Relaxed surfaces of SiBe4N4 (Pmm2)

Miller indices refer to the conventional cell with roughly a = 2.9 Å, b = 5.7 Å, c = 4.0 Å. A slab's termination, or an adsorbate's site, needn't be the most stable one. Unless it was free, the lattice is the bulk crystal's, which may come from another functional.

A (010) slab (24 Be, 24 N and 6 Si atoms), relaxed in r2SCAN:
54
Lattice="2.8419 0 0 0 8.2545 0 0 0 30.7579" pbc="T T F"
Be 0 6.147 6.935
N 1.421 7.118 6.869
Be 0 8.109 7.147
N 0 1.056 8.294
N 0 5.307 8.313
Be 1.421 1.893 8.507
Be 1.421 6.228 8.46
N 1.421 3.171 9.595
Si 0 4.214 9.613
Si 0 0.065 9.764
N 1.421 7.324 9.758
Be 1.421 2.106 10.992
Be 1.421 6.166 10.997
N 0 1.087 11.149
N 0 5.156 11.117
Be 0 1.995 12.546
N 1.421 2.948 12.528
Be 0 4.056 12.516
Be 0 6.108 12.533
N 1.421 7.061 12.544
Be 0 8.181 12.559
N 0 5.189 13.946
N 0 1.064 13.954
Be 1.421 2.077 14.086
Be 1.421 6.203 14.082
Si 0 0.073 15.387
N 1.421 3.181 15.376
Si 0 4.2 15.371
N 1.421 7.308 15.382
Be 1.421 2.076 16.675
Be 1.421 6.205 16.672
N 0 1.062 16.812
N 0 5.191 16.804
Be 0 1.98 18.225
N 1.421 2.934 18.214
Be 0 4.053 18.199
Be 0 6.122 18.212
N 1.421 7.076 18.23
Be 0 8.184 18.242
N 0 1.028 19.641
N 0 5.214 19.609
Be 1.421 2.039 19.761
Be 1.421 6.233 19.766
N 1.421 3.197 21
Si 0 4.192 20.994
Si 0 0.087 21.145
N 1.421 7.298 21.163
Be 1.421 2.1 22.298
Be 1.421 6.02 22.251
N 0 1.18 22.445
N 0 5.183 22.464
Be 0 3.982 23.611
Be 0 2.019 23.823
N 1.421 2.991 23.889

A (010) slab (12 Be, 12 N and 3 Si atoms), relaxed in r2SCAN with the first 13 atoms held:
27
Lattice="2.8419 0 0 0 4.1272 0 0 0 29.3478" pbc="T T F"
Be 0 1.986 11.129
N 1.421 2.939 11.129
Be 0 4.053 11.129
N 0 1.06 12.539
Be 1.421 2.075 12.674
Si 0 0.071 13.969
N 1.421 3.179 13.969
Be 1.421 2.075 15.264
N 0 1.06 15.398
Be 0 1.986 16.809
N 1.421 2.939 16.809
Be 0 4.053 16.809
N 0 1.06 18.219
N 0 1.202 6.993
Be 1.421 1.938 7.066
Si 0 0.077 8.267
N 1.421 3.185 8.262
Be 1.421 2.053 9.572
N 0 1.039 9.758
Be 1.421 2.081 18.336
Si 0 0.07 19.625
N 1.421 3.175 19.656
Be 1.421 2.068 20.959
N 0 1.062 21.104
Be 0 3.948 22.269
N 1.421 2.954 22.476
Be 0 2.027 22.588
